Relaxed surfaces of LuPd3 (Pm-3m)

Miller indices refer to the conventional cell with roughly a = 4.0 Å. A slab's termination, or an adsorbate's site, needn't be the most stable one. Unless it was free, the lattice is the bulk crystal's, which may come from another functional.

A (111) slab (7 Lu and 21 Pd atoms), relaxed in r2SCAN:
28
Lattice="5.7266 0 0 2.8633 4.9594 0 0 0 29.2672" pbc="T T F"
Lu 0 0 7.663
Pd 2.863 0.006 7.657
Pd 1.437 2.477 7.657
Pd 4.29 2.477 7.657
Pd 1.425 0.823 9.952
Pd 4.302 0.823 9.952
Pd 2.863 3.314 9.952
Lu 5.727 3.306 9.953
Pd 5.727 1.649 12.293
Lu 2.863 1.653 12.308
Pd 4.291 4.135 12.293
Pd 7.162 4.135 12.293
Lu 0 0 14.634
Pd 2.863 0 14.634
Pd 1.432 2.48 14.634
Pd 4.295 2.48 14.634
Pd 1.428 0.824 16.974
Pd 4.299 0.824 16.974
Pd 2.863 3.311 16.974
Lu 5.727 3.306 16.959
Pd 5.727 1.645 19.315
Lu 2.863 1.653 19.314
Pd 4.288 4.137 19.315
Pd 7.165 4.137 19.315
Lu 0 0 21.605
Pd 4.3 2.483 21.61
Pd 7.153 2.483 21.61
Pd 5.727 4.953 21.61

A (110) slab (10 Lu and 30 Pd atoms), relaxed in r2SCAN:
40
Lattice="5.7266 0 0 0 8.0986 0 0 0 29.5565" pbc="T T F"
Pd 1.443 6.074 7.794
Pd 4.284 6.074 7.794
Pd 2.863 0.028 9.105
Pd 2.863 4.022 9.105
Lu 0 4.072 9.1
Lu 0 8.076 9.1
Pd 1.424 2.025 10.426
Pd 4.303 2.025 10.426
Pd 1.428 6.074 10.511
Pd 4.299 6.074 10.511
Pd 0 0.012 11.908
Lu 2.863 0.011 11.921
Pd 0 4.037 11.908
Lu 2.863 4.038 11.921
Pd 1.425 2.025 13.346
Pd 4.301 2.025 13.346
Pd 1.431 6.074 13.342
Pd 4.295 6.074 13.342
Lu 0 0 14.778
Pd 2.863 0 14.778
Lu 0 4.049 14.778
Pd 2.863 4.049 14.778
Pd 1.431 2.025 16.215
Pd 4.295 2.025 16.215
Pd 1.425 6.074 16.211
Pd 4.301 6.074 16.211
Pd 0 4.062 17.648
Lu 2.863 4.06 17.635
Pd 0 8.086 17.648
Lu 2.863 8.088 17.635
Pd 1.428 2.025 19.045
Pd 4.299 2.025 19.045
Pd 1.424 6.074 19.13
Pd 4.303 6.074 19.13
Lu 0 0.022 20.456
Lu 0 4.027 20.456
Pd 2.863 4.077 20.452
Pd 2.863 8.071 20.452
Pd 1.443 2.025 21.762
Pd 4.284 2.025 21.762

A (100) slab (4 Lu and 12 Pd atoms), relaxed in r2SCAN with the first 8 atoms held:
16
Lattice="4.0493 0 0 0 4.0493 0 0 0 29.4126" pbc="T T F"
Lu 0 0 11.669
Pd 2.025 2.025 11.669
Pd 2.025 0 13.694
Pd 0 2.025 13.694
Lu 0 0 15.719
Pd 2.025 2.025 15.719
Pd 2.025 0 17.743
Pd 0 2.025 17.743
Lu 0 0 7.678
Pd 2.025 2.025 7.708
Pd 2.025 0 9.621
Pd 0 2.025 9.621
Lu 0 0 19.783
Pd 2.025 2.025 19.767
Pd 2.025 0 21.734
Pd 0 2.025 21.734

A (221) slab (16 Lu and 48 Pd atoms), relaxed in r2SCAN:
64
Lattice="5.7266 0 0 0 17.1798 0 0 0 26.0382" pbc="T T F"
Pd 1.425 1.342 7.761
Pd 4.302 1.342 7.761
Lu 0 7.588 8.442
Pd 2.863 7.605 8.41
Pd 0 16.187 8.368
Lu 2.863 16.236 8.37
Pd 1.413 5.267 9.014
Pd 4.313 5.267 9.014
Pd 1.442 13.845 9.038
Pd 4.284 13.845 9.038
Pd 0 2.905 9.617
Lu 2.863 2.858 9.631
Lu 0 11.47 9.663
Pd 2.863 11.469 9.664
Pd 1.419 9.109 10.245
Pd 4.307 9.109 10.245
Pd 1.434 0.479 10.346
Pd 4.292 0.479 10.346
Pd 0 6.7 11.008
Lu 2.863 6.68 11.011
Lu 0 15.265 11.016
Pd 2.863 15.271 11.022
Pd 1.435 4.29 11.672
Pd 4.291 4.29 11.672
Pd 1.425 12.873 11.681
Pd 4.301 12.873 11.681
Lu 0 1.929 12.322
Pd 2.863 1.909 12.34
Pd 0 10.497 12.305
Lu 2.863 10.492 12.32
Pd 1.429 8.112 13.01
Pd 4.298 8.112 13.01
Pd 1.429 16.703 13.028
Pd 4.298 16.703 13.028
Lu 0 5.706 13.716
Pd 2.863 5.726 13.699
Pd 0 14.318 13.734
Lu 2.863 14.323 13.718
Pd 1.435 3.346 14.366
Pd 4.291 3.346 14.366
Pd 1.425 11.943 14.357
Pd 4.301 11.943 14.357
Pd 0 0.936 15.03
Lu 2.863 0.955 15.027
Lu 0 9.55 15.022
Pd 2.863 9.545 15.016
Pd 1.434 7.156 15.692
Pd 4.292 7.156 15.692
Pd 1.419 15.706 15.793
Pd 4.307 15.706 15.793
Pd 0 4.73 16.421
Lu 2.863 4.778 16.407
Lu 0 13.345 16.375
Pd 2.863 13.346 16.374
Pd 1.413 2.368 17.024
Pd 4.313 2.368 17.024
Pd 1.442 10.971 17
Pd 4.284 10.971 17
Lu 0 0.048 17.596
Pd 2.863 0.03 17.628
Pd 0 8.629 17.671
Lu 2.863 8.579 17.668
Pd 1.425 6.294 18.277
Pd 4.302 6.294 18.277

A (111) slab (4 Lu and 12 Pd atoms), relaxed in RPBE:
16
Lattice="5.8423 0 0 2.9211 5.0596 0 0 0 22.3953" pbc="T T F"
Lu 0 0 7.69
Pd 2.921 0.012 7.665
Pd 1.471 2.524 7.665
Pd 4.371 2.524 7.665
Pd 1.451 0.838 10.006
Pd 4.391 0.838 10.006
Pd 2.921 3.384 10.006
Lu 5.842 3.373 9.983
Lu 2.921 1.687 12.412
Pd 5.842 1.676 12.39
Pd 4.372 4.222 12.39
Pd 7.312 4.222 12.39
Lu 0 0 14.705
Pd 4.392 2.536 14.73
Pd 7.292 2.536 14.73
Pd 5.842 5.048 14.73

A (111) slab with H added as an adsorbate (1 H, 4 Lu and 12 Pd atoms), relaxed in RPBE with the first 8 atoms held:
17
Lattice="5.8423 0 0 2.9211 5.0596 0 0 0 22.3953" pbc="T T F"
Lu 0 0 6.44
Pd 2.921 0.012 6.415
Pd 1.471 2.524 6.415
Pd 4.371 2.524 6.415
Lu 5.842 3.373 8.733
Pd 1.451 0.838 8.756
Pd 4.391 0.838 8.756
Pd 2.921 3.384 8.756
Pd 5.841 1.679 11.139
Pd 4.375 4.219 11.139
Pd 7.31 4.22 11.138
Lu 2.92 1.686 11.158
Lu 0 0 13.45
Pd 4.39 2.535 13.51
Pd 7.295 2.536 13.507
Pd 5.843 5.05 13.507
H 2.92 1.686 14.257

A (111) slab with H added as an adsorbate (1 H, 4 Lu and 12 Pd atoms), relaxed in RPBE with the first 8 atoms held:
17
Lattice="5.8423 0 0 2.9211 5.0596 0 0 0 22.3953" pbc="T T F"
Lu 0 0 6.44
Pd 2.921 0.012 6.415
Pd 1.471 2.524 6.415
Pd 4.371 2.524 6.415
Lu 5.842 3.373 8.733
Pd 1.451 0.838 8.756
Pd 4.391 0.838 8.756
Pd 2.921 3.384 8.756
Lu 2.921 1.687 11.11
Pd 5.842 1.671 11.146
Pd 4.368 4.224 11.146
Pd 7.316 4.224 11.146
Lu 0 0 13.48
Pd 2.921 0.043 13.522
Pd 1.498 2.508 13.522
Pd 4.345 2.508 13.522
H 5.842 3.373 14.027
